Relaxed surfaces of Zr3N4 (Pnma)

Miller indices refer to the conventional cell with roughly a = 9.8 Å, b = 3.3 Å, c = 10.8 Å. A slab's termination, or an adsorbate's site, needn't be the most stable one. Unless it was free, the lattice is the bulk crystal's, which may come from another functional.

A (112) slab (64 N and 48 Zr atoms), relaxed in r2SCAN:
112
Lattice="10.3321 0 0 2.0851 12.4799 0 0 0 25.4805" pbc="T T F"
N 11.459 7.623 7.661
N 10.154 11 7.755
N 7.041 10.455 7.924
Zr 5.32 11.401 7.928
N 10.077 1.352 8.017
N 1.985 4.217 8.123
N 6.931 1.349 8.328
Zr 5.247 2.272 8.294
Zr 10.122 9.099 8.392
N 4.395 9.698 8.548
Zr 10.961 5.791 8.551
Zr 11.862 11.855 8.638
N 4.298 0.514 8.692
N 8.196 7.403 8.661
Zr 6.349 8.524 8.68
Zr 2.85 8.126 8.753
Zr 8.471 11.804 8.84
Zr 1.479 2.322 8.863
N 8.982 4.313 8.959
N 5.093 6.753 8.996
Zr 7.278 5.494 9.076
Zr 8.663 2.232 9.216
N 5.773 3.957 9.318
Zr 3.686 4.846 9.369
N 1.67 9.731 9.489
N 2.33 6.36 9.668
N 3.726 12.328 9.713
N 3.296 2.723 10.018
N 9.191 9.66 10.277
N 10.922 12.446 10.377
N 10.667 2.59 10.535
N 10.218 6.32 10.558
N 6.469 8.743 10.669
Zr 3.937 10.349 10.675
Zr 8.658 7.656 10.841
Zr 3.874 0.663 10.852
N 7.924 12.176 10.888
Zr 9.623 4.399 11.226
N 7.305 5.778 11.158
Zr 5.19 7.15 11.262
Zr 10.96 10.204 11.313
N 3.471 8.303 11.358
Zr 0.428 0.695 11.498
N 7.876 2.676 11.458
Zr 6.081 3.789 11.565
Zr 1.745 6.625 11.614
N 4.092 5.134 11.674
N 5.517 11.212 11.661
Zr 7.463 10.308 11.803
Zr 7.339 0.667 12.016
Zr 2.733 3.275 11.998
N 4.969 2.122 12.113
N 1.226 4.671 12.222
N 11.153 8.419 12.346
N 2.645 10.929 12.391
N 2.216 1.231 12.557
N 8.116 8.145 12.923
N 9.511 0.957 13.134
N 9.772 10.927 13.09
N 9.106 4.705 13.259
N 5.364 7.254 13.367
Zr 7.599 6.101 13.483
Zr 2.993 8.709 13.464
Zr 4.955 11.548 13.677
N 6.241 4.242 13.807
N 6.9 10.644 13.82
Zr 8.587 2.751 13.866
Zr 4.251 5.587 13.916
N 2.456 6.7 14.022
Zr 9.904 8.681 13.982
N 6.861 1.073 14.122
Zr 5.143 2.226 14.219
Zr 11.789 11.652 14.167
N 3.027 3.598 14.323
Zr 11.041 4.977 14.255
Zr 1.674 1.719 14.639
Zr 6.459 8.713 14.628
N 4.493 9.68 14.593
N 3.863 0.633 14.812
Zr 8.48 11.506 14.806
N 10.446 3.055 14.922
N 9.997 6.785 14.946
N 11.827 9.41 15.104
N 3.227 12.196 15.203
N 7.036 6.653 15.462
N 8.002 3.015 15.812
N 8.691 9.528 15.768
N 10.748 12.125 15.991
Zr 6.646 4.53 16.111
N 4.559 5.418 16.162
Zr 1.669 7.144 16.264
Zr 3.054 3.882 16.405
N 5.239 2.622 16.484
N 1.35 5.062 16.521
Zr 8.853 7.053 16.617
Zr 3.947 10.052 16.641
Zr 7.482 1.25 16.728
Zr 3.983 0.851 16.801
N 2.136 1.973 16.819
N 6.034 8.861 16.789
Zr 10.887 10 16.843
Zr 9.703 3.585 16.929
N 8.022 12.158 16.932
Zr 0.21 0.277 17.089
Zr 5.085 7.104 17.187
N 3.401 8.027 17.152
N 8.347 5.158 17.357
N 10.587 8.024 17.464
Zr 7.097 10.455 17.552
N 5.376 11.401 17.556
N 2.263 10.855 17.726
N 9.205 1.753 17.819

A (013) slab (80 N and 60 Zr atoms), relaxed in r2SCAN:
140
Lattice="9.7969 0 0 0 14.6272 0 0 0 27.4924" pbc="T T F"
N 4.343 1.847 7.669
N 0.556 9.16 7.669
Zr 0.96 7.147 8.027
Zr 3.939 14.461 8.027
N 1.774 4.823 8.267
N 5.825 5.112 8.268
N 3.124 12.137 8.267
N 8.871 12.426 8.268
Zr 2.502 2.747 8.494
Zr 2.396 10.061 8.494
N 2.149 0.379 8.714
Zr 5.78 3.034 8.721
N 2.75 7.693 8.714
Zr 8.916 10.348 8.721
Zr 3.87 5.723 8.96
Zr 1.029 13.037 8.96
N 7.211 1.008 9.184
N 7.484 8.322 9.184
Zr 7.131 6.238 9.438
Zr 7.565 13.551 9.438
N 3.934 3.703 9.467
N 0.964 11.017 9.467
N 9.702 6.731 9.696
N 4.994 14.045 9.696
N 8.404 3.927 9.833
N 6.292 11.241 9.833
Zr 8.919 1.841 9.996
Zr 5.777 9.155 9.996
Zr 0.633 4.82 10.217
N 5.099 7.039 10.232
Zr 4.265 12.134 10.217
N 9.597 14.352 10.232
N 1.334 2.568 10.443
N 3.564 9.882 10.443
Zr 2.158 0.487 10.903
N 5.907 2.92 10.901
Zr 2.74 7.801 10.903
N 8.788 10.234 10.901
Zr 5.876 0.833 11.147
N 2.609 5.608 11.071
Zr 8.819 8.147 11.147
N 2.29 12.922 11.071
Zr 3.929 3.498 11.488
Zr 0.969 10.812 11.488
N 7.495 6.146 11.603
N 7.2 13.46 11.603
N 3.849 1.365 11.682
N 1.049 8.678 11.682
Zr 7.475 3.962 11.753
Zr 7.221 11.275 11.753
N 8.431 1.827 12.036
N 6.264 9.14 12.036
Zr 5.607 6.853 12.299
Zr 9.088 14.167 12.299
N 0.11 4.659 12.381
N 4.789 11.972 12.381
N 4.908 4.932 12.736
N 9.788 12.245 12.736
Zr 0.675 2.728 12.822
Zr 4.224 10.042 12.822
N 1.36 0.385 12.988
N 3.539 7.699 12.988
Zr 2.516 5.549 13.211
Zr 2.383 12.862 13.211
N 5.911 0.749 13.275
N 8.785 8.063 13.275
N 2.624 3.355 13.457
N 2.274 10.669 13.457
Zr 8.789 6.014 13.664
Zr 5.907 13.327 13.664
Zr 3.89 1.3 13.828
Zr 1.008 8.613 13.828
N 7.523 3.958 14.035
N 7.173 11.272 14.035
N 1.012 6.564 14.217
N 3.886 13.878 14.217
Zr 7.414 1.765 14.281
Zr 7.281 9.079 14.281
N 6.258 6.928 14.504
N 8.437 14.242 14.504
Zr 5.573 4.585 14.67
Zr 9.122 11.899 14.67
N 0.009 2.382 14.756
N 4.889 9.695 14.756
N 5.008 2.655 15.112
N 9.687 9.968 15.112
Zr 0.708 0.46 15.193
Zr 4.19 7.774 15.193
N 3.533 5.487 15.457
N 1.366 12.8 15.457
Zr 2.576 3.352 15.739
Zr 2.322 10.666 15.739
N 8.748 5.949 15.81
N 5.948 13.263 15.81
N 2.597 1.167 15.89
N 2.302 8.481 15.89
Zr 8.828 3.816 16.004
Zr 5.868 11.129 16.004
Zr 0.978 6.48 16.346
Zr 3.921 13.794 16.346
N 7.507 1.705 16.422
N 7.188 9.019 16.422
N 1.009 4.393 16.592
Zr 7.057 6.826 16.589
N 3.89 11.707 16.592
Zr 7.639 14.14 16.589
N 6.232 4.745 17.049
N 8.463 12.059 17.049
N 0.2 0.275 17.26
Zr 5.532 2.494 17.275
N 4.698 7.588 17.26
Zr 9.164 9.807 17.275
Zr 4.02 5.472 17.496
Zr 0.878 12.786 17.496
N 3.505 3.387 17.659
N 1.393 10.7 17.659
N 4.803 0.583 17.797
N 0.095 7.896 17.797
N 8.833 3.61 18.025
N 5.863 10.924 18.025
Zr 2.232 1.076 18.054
Zr 2.666 8.39 18.054
N 2.313 6.305 18.308
N 2.586 13.619 18.308
Zr 8.768 1.591 18.533
Zr 5.927 8.904 18.533
Zr 0.881 4.28 18.772
N 7.047 6.934 18.778
Zr 4.017 11.593 18.772
N 7.648 14.248 18.778
Zr 7.401 4.566 18.999
Zr 7.295 11.88 18.999
N 0.926 2.202 19.224
N 6.673 2.491 19.225
N 3.972 9.515 19.224
N 8.023 9.804 19.225
Zr 5.858 0.166 19.466
Zr 8.837 7.48 19.466
N 9.241 5.467 19.824
N 5.454 12.78 19.824

A (111) slab (64 N and 48 Zr atoms), relaxed in r2SCAN with the first 46 atoms held:
112
Lattice="10.3321 0 0 1.0426 11.2558 0 0 0 28.3241" pbc="T T F"
N 9.115 5.359 11.694
N 2.468 7.445 11.778
N 2.177 1.796 11.852
Zr 6.42 9.546 11.959
Zr 4.264 6.34 12.086
N 1.591 10.299 12.293
N 6.236 5.048 12.402
Zr 0.733 5.863 12.518
N 9.495 1.704 12.575
Zr 8.557 3.672 12.815
N 10.127 7.831 12.758
N 3.053 4.487 12.932
N 8.741 10.492 13.04
Zr 5.026 3.195 13.248
Zr 3.912 11.244 13.374
N 7.112 7.739 13.481
N 6.822 2.09 13.556
N 10.507 4.176 13.64
Zr 1.884 8.452 13.665
Zr 1.719 2.791 13.779
N 5.862 10.379 13.805
Zr 9.671 0.163 13.994
N 4.44 6.891 14.107
N 3.807 1.783 14.217
Zr 8.908 8.511 14.33
Zr 6.528 5.883 14.545
N 3.427 9.551 14.519
Zr 6.363 0.222 14.659
N 8.072 4.499 14.684
N 1.134 0.935 14.843
N 1.425 6.585 14.768
Zr 5.378 8.686 14.95
Zr 3.221 5.48 15.077
N 10.881 9.438 15.284
N 5.194 4.188 15.392
Zr 10.022 5.002 15.509
N 8.452 0.844 15.566
N 9.084 6.971 15.749
Zr 7.514 2.812 15.806
N 2.011 3.627 15.922
N 7.698 9.632 16.031
Zr 3.983 2.334 16.238
Zr 2.869 10.384 16.365
N 5.779 1.23 16.546
N 6.07 6.879 16.472
N 9.464 3.316 16.63
N 9.048 9.484 7.79
Zr 4.281 9.903 7.982
N 6.018 8.805 8.129
N 4.459 0.183 8.464
N 10.384 6.109 8.527
Zr 10.779 10.332 8.657
Zr 9.052 7.663 8.788
Zr 7.318 10.22 8.834
N 3.416 8.206 8.923
N 2.497 10.896 9.228
Zr 5.323 7.115 9.254
N 7.211 5.967 9.525
Zr 1.849 6.792 9.498
N 0.789 2.898 9.736
N 10.928 8.581 9.729
Zr 9.813 4.514 9.807
N 4.095 5.41 10.012
N 8.858 0.046 10.151
Zr 4.09 0.825 10.381
Zr 6.203 4.219 10.416
N 8.113 8.629 10.509
N 7.872 3.027 10.648
N 1.272 5.225 10.694
Zr 2.836 9.407 10.743
N 6.971 11.212 10.746
Zr 0.427 1.248 10.837
Zr 2.661 3.698 10.8
N 4.764 2.742 11.064
N 5.508 7.748 11.151
Zr 7.489 1.164 11.54
Zr 9.883 9.437 11.477
N 4.494 10.409 11.501
Zr 7.64 6.784 11.563
Zr 0.607 1.891 16.761
Zr 0.758 7.51 16.784
N 4.795 9.521 16.823
Zr 9.739 10.493 16.847
N 2.739 0.926 17.173
N 3.483 5.932 17.26
Zr 5.586 4.976 17.524
Zr 7.82 7.426 17.487
N 6.975 3.45 17.63
N 2.319 8.718 17.578
Zr 6.453 10.524 17.581
N 10.707 5.647 17.676
N 0.134 0.046 17.815
Zr 2.044 4.456 17.908
Zr 4.157 7.85 17.943
N 9.721 8.629 18.173
N 4.152 3.264 18.312
Zr 8.766 4.161 18.517
N 7.651 0.093 18.595
N 7.458 5.776 18.588
Zr 6.398 1.883 18.826
N 1.036 2.707 18.799
Zr 2.924 1.56 19.07
N 6.793 9.035 19.096
N 4.831 0.469 19.401
Zr 9.527 1.012 19.536
Zr 1.971 9.71 19.49
Zr 8.843 9.599 19.667
N 8.195 2.565 19.797
N 3.788 8.491 19.86
N 3.271 11.125 20.195
Zr 5.008 10.028 20.342
N 10.574 10.446 20.534

A (113) slab (80 N and 60 Zr atoms), relaxed in r2SCAN with the first 54 atoms held:
140
Lattice="10.3321 0 0 3.1277 14.2889 0 0 0 27.0357" pbc="T T F"
N 9.198 1.313 11.46
N 3.677 4.135 11.452
N 10.992 8.407 11.519
Zr 2.395 10.155 11.508
Zr 11.741 13.472 11.649
N 6.525 0.282 11.673
Zr 10.534 6.249 11.739
Zr 9.196 9.54 11.701
N 10.406 11.577 11.709
Zr 3.969 1.884 11.925
N 7.977 7.852 11.991
Zr 5.889 8.951 12.015
N 7.224 10.845 11.955
Zr 8.434 12.883 11.963
N 6.638 14.015 12.145
N 10.826 3.998 12.212
N 5.305 6.82 12.204
Zr 4.903 12.268 12.156
N 4.345 10.267 12.468
Zr 0.661 1.66 12.554
Zr 5.997 4.542 12.83
N 2.29 6.434 12.823
N 7.947 3.576 12.859
Zr 7.463 1.559 13.19
N 5.512 2.524 13.161
N 3.965 13.955 13.197
Zr 2.466 4.441 13.466
N 12.242 10.122 13.552
N 2.634 2.102 13.808
N 11.283 13.569 13.816
N 9.949 6.374 13.875
Zr 11.684 8.121 13.864
Zr 10.699 11.438 14.005
N 8.61 12.537 14.029
Zr 9.491 4.216 14.095
Zr 8.154 7.506 14.057
N 9.364 9.543 14.065
N 6.935 5.818 14.347
N 6.181 8.812 14.311
Zr 7.391 10.849 14.319
Zr 6.054 14.14 14.281
Zr 4.846 6.917 14.371
Zr 3.86 10.234 14.512
N 5.595 11.982 14.501
N 9.783 1.965 14.568
N 4.262 4.787 14.56
N 3.303 8.233 14.824
Zr 13.078 13.915 14.909
N 6.905 1.542 15.215
Zr 4.955 2.508 15.186
N 1.248 4.4 15.179
N 4.47 0.491 15.517
Zr 9.548 13.814 15.546
N 2.923 11.922 15.553
N 2.842 7.926 7.772
N 10.127 7.616 7.989
Zr 3.028 5.887 8.149
Zr 8.366 8.446 8.169
N 7.722 6.544 8.368
N 5.021 10.715 8.448
N 3.01 3.839 8.517
Zr 9.609 5.638 8.648
N 3.976 14.225 8.66
Zr 4.519 8.753 8.823
N 10.059 3.439 9.135
Zr 11.715 8.403 9.121
Zr 3.612 12.187 9.143
Zr 9.577 1.194 9.341
N 7.573 2.159 9.326
N 4.661 6.113 9.263
N 12.069 10.503 9.286
N 8.943 9.942 9.534
Zr 10.33 11.645 9.542
N 11.367 13.565 9.501
Zr 2.681 0.21 9.691
Zr 6.341 0.561 9.66
Zr 4.822 3.797 9.654
Zr 6.844 11.042 9.687
N 8.326 12.771 9.661
N 1.544 6.002 9.772
N 4.509 1.664 9.882
N 6.404 8.722 9.867
Zr 1.607 3.698 10.024
N 5.437 12.552 10.205
Zr 6.954 6.56 10.33
N 8.96 5.663 10.529
N 3.427 8.547 10.548
Zr 8.398 3.545 10.734
N 1.814 1.697 10.831
N 6.502 4.531 10.785
Zr 3.533 6.542 11.156
N 2.994 12.177 11.203
Zr 1.449 2.436 15.743
N 11.183 8.06 15.922
N 10.196 11.568 16.169
N 1.629 0.017 16.254
N 8.953 4.392 16.323
Zr 10.537 6.098 16.299
Zr 7.14 5.476 16.422
Zr 9.763 9.463 16.377
N 7.407 10.601 16.362
Zr 8.536 2.1 16.466
N 8.306 7.542 16.467
Zr 3.693 4.837 16.63
N 5.822 3.848 16.69
N 5.043 6.841 16.681
Zr 6.288 8.826 16.663
Zr 5.198 12.026 16.668
N 3.216 2.757 16.849
N 8.898 0.007 16.912
Zr 2.748 8.154 16.858
N 4.543 9.959 16.893
N 2.142 6.115 17.149
Zr 12.084 11.998 17.166
N 10.682 2.45 17.63
Zr 3.911 0.373 17.715
N 9.138 13.664 17.706
N 12.287 9.985 17.794
Zr 8.36 11.612 17.848
N 6.6 12.649 18.038
Zr 0.643 0.221 18.058
N 10.109 6.213 18.442
N 9.155 9.624 18.376
N 3.572 12.283 18.412
N 7.874 2.491 18.565
Zr 9.572 4.091 18.644
Zr 8.458 7.662 18.566
Zr 5.899 3.7 18.678
N 7.054 5.501 18.697
N 6.451 8.392 18.692
Zr 2.301 2.871 18.819
Zr 5.162 6.82 18.794
Zr 3.642 10.187 18.755
N 3.934 4.797 18.888
Zr 6.851 0.74 18.96
N 2.258 0.89 19.092
N 5.159 1.654 19.081
Zr 1.93 6.049 19.137
N 3.295 7.811 19.123
N 0.99 4.184 19.749

A (013) slab (80 N and 60 Zr atoms), relaxed in r2SCAN:
140
Lattice="9.7969 0 0 0 14.6272 0 0 0 27.9461" pbc="T T F"
N 6.378 7.495 7.109
Zr 4.554 7.983 7.563
Zr 6.386 5.436 8
N 4.181 6.152 8.113
N 7.11 3.41 8.214
Zr 7.777 8.432 8.417
N 7.419 10.439 8.411
Zr 6.758 1.01 8.499
N 8.308 6.123 8.807
N 6.209 13.601 8.807
N 4.954 1.586 8.927
N 9.784 8.911 8.911
Zr 5.746 11.398 8.99
Zr 9.035 3.982 9.069
N 4.668 9.422 9.105
N 0.085 2.14 9.373
Zr 0.613 7.015 9.525
Zr 4.183 14.276 9.571
N 1.233 4.836 9.688
N 3.573 12.175 9.685
N 8.966 12.731 9.744
N 5.855 5.273 9.949
Zr 2.069 2.588 9.979
Zr 2.685 9.931 9.98
Zr 8.872 10.636 10.021
Zr 3.769 5.814 10.132
N 2.329 0.444 10.204
Zr 5.787 3.181 10.207
N 2.468 7.759 10.192
Zr 1.049 13.174 10.378
N 7.218 1.037 10.541
N 3.782 3.735 10.649
N 7.397 8.299 10.576
N 1.089 11.097 10.667
Zr 7.35 13.509 10.733
Zr 7.461 6.193 10.879
N 6.295 11.391 10.995
N 8.379 3.972 11.078
Zr 9.097 1.738 11.236
Zr 5.574 9.013 11.213
N 9.691 6.802 11.422
N 4.832 14.158 11.475
N 4.788 7.158 11.694
N 0.053 14.448 11.786
Zr 0.658 4.882 11.888
N 3.466 9.944 11.935
Zr 4.183 12.186 11.862
N 1.419 2.608 12.007
N 8.787 10.392 12.201
N 5.841 2.984 12.305
Zr 2.568 7.72 12.302
Zr 2.33 0.428 12.353
N 2.487 5.597 12.584
Zr 8.729 8.329 12.625
N 2.314 12.902 12.582
Zr 5.91 0.91 12.709
Zr 3.794 3.551 12.791
Zr 1.006 10.895 12.774
N 7.401 6.103 13.035
N 7.236 13.458 12.981
N 0.99 8.824 13.146
Zr 7.493 3.927 13.194
Zr 7.156 11.296 13.151
N 3.863 1.481 13.251
N 6.287 9.119 13.362
N 8.37 1.784 13.479
Zr 5.519 6.867 13.637
Zr 9.09 14.194 13.693
N 9.655 4.536 13.81
N 4.966 11.854 13.779
N 4.757 4.987 14.136
N 0.067 12.296 14.167
Zr 0.621 2.656 14.309
Zr 4.191 9.956 14.253
N 3.471 7.739 14.467
N 1.389 0.404 14.584
N 8.762 8.042 14.695
N 5.889 0.699 14.8
Zr 2.595 5.596 14.752
Zr 2.258 12.854 14.795
N 2.503 3.42 14.911
N 2.337 10.692 14.965
Zr 8.692 5.972 15.155
Zr 1.011 8.613 15.237
Zr 5.905 13.255 15.172
Zr 3.83 1.194 15.321
N 7.385 3.926 15.362
N 7.213 11.248 15.364
Zr 7.467 1.803 15.644
N 0.942 6.538 15.641
Zr 7.229 9.094 15.593
N 3.888 13.758 15.745
N 6.318 6.915 15.939
N 8.365 14.206 16.011
Zr 5.556 4.641 16.058
Zr 9.082 11.964 16.084
N 4.951 9.702 16.16
N 9.687 2.365 16.252
N 4.793 2.721 16.524
N 9.731 9.992 16.472
Zr 0.676 0.51 16.733
Zr 4.198 7.785 16.71
N 3.48 5.551 16.868
N 1.397 12.759 16.951
Zr 2.562 3.33 17.067
Zr 2.451 10.641 17.213
N 8.681 5.788 17.297
N 5.988 13.053 17.279
N 2.499 1.224 17.37
N 2.32 8.485 17.405
Zr 5.948 10.976 17.568
Zr 0.889 6.342 17.739
N 7.228 9.079 17.742
N 7.367 1.764 17.754
Zr 8.668 3.709 17.814
Zr 3.974 13.514 17.925
N 0.957 4.25 17.997
Zr 6.967 6.935 17.967
Zr 7.583 14.219 17.966
N 4.067 11.419 18.202
N 6.131 4.687 18.258
N 8.472 11.975 18.261
Zr 5.511 2.508 18.421
Zr 9.081 9.874 18.375
N 4.984 7.383 18.573
N 9.567 0.101 18.841
Zr 4.136 5.541 18.877
N 4.886 0.611 19.035
N 0.056 7.937 19.019
Zr 0.848 12.752 18.957
N 3.41 3.4 19.139
N 1.31 10.549 19.139
Zr 1.86 8.512 19.447
Zr 2.878 1.09 19.529
N 2.52 13.711 19.535
N 2.211 6.113 19.732
N 9.079 3.371 19.833
Zr 1.487 4.087 19.946
Zr 9.452 1.54 20.383
N 1.479 2.028 20.837

A (210) slab (64 N and 48 Zr atoms), relaxed in r2SCAN:
112
Lattice="10.8171 0 0 0 11.7927 0 0 0 27.4051" pbc="T T F"
N 8.395 1.664 7.817
N 7.971 4.386 7.817
N 7.83 7.56 7.817
N 8.255 10.283 7.817
Zr 9.586 3.276 8.317
Zr 6.639 9.172 8.317
Zr 9.236 0.046 8.695
Zr 6.99 5.942 8.695
Zr 6.856 2.752 8.771
Zr 9.369 8.648 8.771
N 0.343 4.357 9.192
N 5.066 10.253 9.192
N 5.334 1.495 9.443
N 0.074 7.391 9.443
N 10.789 1.469 9.719
N 5.437 7.365 9.719
N 5.723 4.332 9.878
N 10.502 10.228 9.878
N 8.401 3.241 10.26
Zr 10.138 5.74 10.296
N 7.825 9.137 10.26
Zr 6.088 11.636 10.296
N 8.183 0.225 10.469
Zr 1.228 3.046 10.489
N 8.043 6.122 10.469
Zr 4.181 8.943 10.489
Zr 4.396 5.728 10.775
Zr 1.012 11.624 10.775
Zr 4.354 2.375 11.029
Zr 1.055 8.272 11.029
N 2.396 1.393 11.448
Zr 9.265 1.738 11.428
N 2.962 4.21 11.37
N 3.013 7.29 11.448
Zr 6.96 7.634 11.428
N 2.447 10.106 11.37
Zr 7.219 4.324 11.658
Zr 9.007 10.22 11.658
N 5.112 0.524 12.012
N 0.297 6.42 12.012
N 0.169 3.349 12.252
N 5.24 9.246 12.252
N 10.651 0.143 12.514
N 5.641 3.139 12.472
N 5.575 6.04 12.514
N 10.584 9.036 12.472
Zr 1.673 5.114 12.829
Zr 3.736 11.011 12.829
N 8.234 2.372 13.138
N 7.991 8.268 13.138
N 8.401 5.406 13.205
N 7.825 11.302 13.205
Zr 1.341 1.665 13.378
Zr 4.068 7.561 13.378
Zr 6.333 1.361 13.492
Zr 9.892 7.258 13.492
Zr 4.484 4.119 13.913
Zr 0.925 10.015 13.913
Zr 9.476 3.816 14.027
Zr 6.749 9.712 14.027
N 2.416 0.075 14.2
N 2.992 5.971 14.2
N 2.583 3.108 14.267
N 2.826 9.005 14.267
Zr 9.145 0.366 14.576
Zr 7.081 6.262 14.576
N 5.176 2.341 14.933
N 0.166 5.337 14.891
N 0.233 8.238 14.933
N 5.243 11.234 14.891
N 10.648 2.131 15.153
N 5.577 8.028 15.153
N 5.706 4.956 15.393
N 10.52 10.853 15.393
Zr 3.598 1.157 15.747
Zr 1.811 7.053 15.747
N 7.855 1.27 16.035
Zr 1.552 3.743 15.977
N 8.421 4.087 15.957
N 8.37 7.167 16.035
Zr 3.857 9.639 15.977
N 7.804 9.984 15.957
Zr 6.463 3.105 16.377
Zr 9.762 9.002 16.377
Zr 9.805 5.649 16.63
Zr 6.421 11.546 16.63
Zr 9.589 2.434 16.916
N 2.634 5.255 16.936
Zr 6.636 8.331 16.916
N 2.774 11.151 16.936
N 2.416 2.24 17.145
Zr 4.729 5.637 17.109
N 2.992 8.136 17.145
Zr 0.679 11.533 17.109
N 5.094 1.149 17.527
N 0.315 7.045 17.527
N 0.028 4.012 17.686
N 5.38 9.908 17.686
N 5.483 3.986 17.962
N 10.743 9.882 17.962
N 10.474 1.124 18.213
N 5.751 7.02 18.213
Zr 3.961 2.728 18.634
Zr 1.448 8.625 18.634
Zr 1.581 5.435 18.71
Zr 3.827 11.331 18.71
Zr 1.231 2.204 19.088
Zr 4.178 8.101 19.088
N 2.846 1.094 19.588
N 2.422 3.816 19.588
N 2.562 6.991 19.588
N 2.987 9.713 19.588

A (113) slab (80 N and 60 Zr atoms), relaxed in r2SCAN with the first 48 atoms held:
140
Lattice="10.3321 0 0 3.1277 14.2889 0 0 0 26.5103" pbc="T T F"
N 5.388 12.3 11.213
Zr 1.704 3.693 11.299
N 8.99 5.609 11.605
Zr 7.04 6.575 11.575
N 3.333 8.467 11.568
N 1.88 1.7 11.943
Zr 8.505 3.592 11.935
N 6.555 4.558 11.906
Zr 3.509 6.474 12.212
N 2.953 12.156 12.297
N 9.198 1.313 12.561
N 3.677 4.135 12.554
N 10.992 8.407 12.62
Zr 2.395 10.155 12.609
N 6.525 0.282 12.774
Zr 10.534 6.249 12.84
Zr 9.196 9.54 12.802
N 10.406 11.577 12.81
Zr 11.741 13.472 12.75
Zr 3.969 1.884 13.026
N 7.977 7.852 13.092
Zr 5.889 8.951 13.117
N 7.224 10.845 13.056
Zr 8.434 12.883 13.064
N 6.638 14.015 13.247
N 10.826 3.998 13.313
N 5.305 6.82 13.305
Zr 4.903 12.268 13.257
N 4.345 10.267 13.569
Zr 0.661 1.66 13.655
Zr 5.997 4.542 13.931
N 2.29 6.434 13.924
N 7.947 3.576 13.961
Zr 7.463 1.559 14.291
N 5.512 2.524 14.262
N 3.965 13.955 14.299
Zr 2.466 4.441 14.568
N 12.242 10.122 14.653
N 2.634 2.102 14.909
N 11.283 13.569 14.917
N 9.949 6.374 14.976
Zr 11.684 8.121 14.965
Zr 10.699 11.438 15.106
N 8.61 12.537 15.13
Zr 9.491 4.216 15.196
Zr 8.154 7.506 15.158
N 9.364 9.543 15.166
Zr 6.054 14.14 15.382
N 2.094 1.913 7.378
Zr 5.793 10.165 7.616
N 6.113 8.221 7.946
Zr 1.191 0.054 7.97
N 11.172 5.202 7.993
N 2.919 12.569 7.991
N 8.14 4.561 8.061
N 9.496 1.32 8.223
Zr 0.754 3.21 8.251
Zr 6.433 5.689 8.295
Zr 11.412 13.612 8.327
N 6.298 0.553 8.424
Zr 7.442 2.605 8.419
Zr 2.347 10.208 8.372
N 10.143 11.976 8.419
Zr 3.861 2.042 8.487
N 5.517 3.643 8.525
Zr 8.194 12.981 8.543
N 7.311 10.82 8.648
N 2.562 8.13 8.737
N 6.429 14.183 8.691
Zr 2.448 5.836 9.001
N 4.294 10.397 9.023
N 9.908 7.743 9.165
Zr 8.035 8.642 9.248
Zr 9.499 5.692 9.42
N 2.768 3.672 9.461
N 7.559 6.622 9.609
Zr 4.524 8.3 9.809
N 4.075 14.246 9.98
N 4.654 6.104 10.111
Zr 3.501 12.223 10.249
N 10.231 3.35 10.25
N 12.06 10.449 10.271
N 7.585 2.327 10.408
Zr 11.422 8.274 10.449
N 11.518 13.597 10.43
Zr 9.736 1.268 10.454
Zr 10.259 11.563 10.462
Zr 4.973 3.965 10.637
Zr 6.334 0.663 10.718
N 8.29 12.898 10.666
Zr 2.891 0.012 10.841
N 4.496 1.726 10.806
N 9.004 9.916 10.755
Zr 6.945 10.954 10.827
N 1.524 6.048 10.87
N 6.339 8.84 10.962
Zr 7.423 10.912 15.445
N 7.014 5.719 15.476
Zr 4.743 6.911 15.453
N 6.142 8.797 15.468
Zr 3.825 10.191 15.628
N 5.588 11.944 15.585
N 9.771 1.91 15.727
N 4.227 4.816 15.692
N 3.232 8.214 15.982
Zr 13.106 13.887 16.071
N 1.284 4.449 16.229
N 6.882 1.587 16.362
Zr 4.989 2.544 16.364
N 4.482 0.477 16.589
N 2.95 11.886 16.813
Zr 9.545 13.81 16.82
Zr 1.422 2.473 16.993
N 11.136 7.873 16.974
N 1.747 0.169 17.191
N 10.237 11.588 17.164
N 9.101 4.34 17.423
Zr 8.552 1.957 17.529
Zr 7.095 5.49 17.479
Zr 10.839 5.83 17.503
N 8.225 7.736 17.508
Zr 9.783 9.333 17.469
N 5.261 6.781 17.624
Zr 6.244 8.711 17.566
N 7.338 10.728 17.647
Zr 5.131 11.868 17.703
Zr 3.928 4.95 17.822
N 11.767 14.2 17.827
N 5.822 3.959 17.85
N 4.487 9.89 17.915
N 3.265 2.642 17.997
Zr 2.586 8.28 18.059
N 10.035 3.442 18.167
Zr 11.855 11.812 18.26
Zr 3.542 0.503 18.379
N 2.316 6.219 18.512
N 8.653 13.684 18.744
N 11.554 9.796 18.766
Zr 7.868 11.984 19.235
N 6.097 12.797 19.299
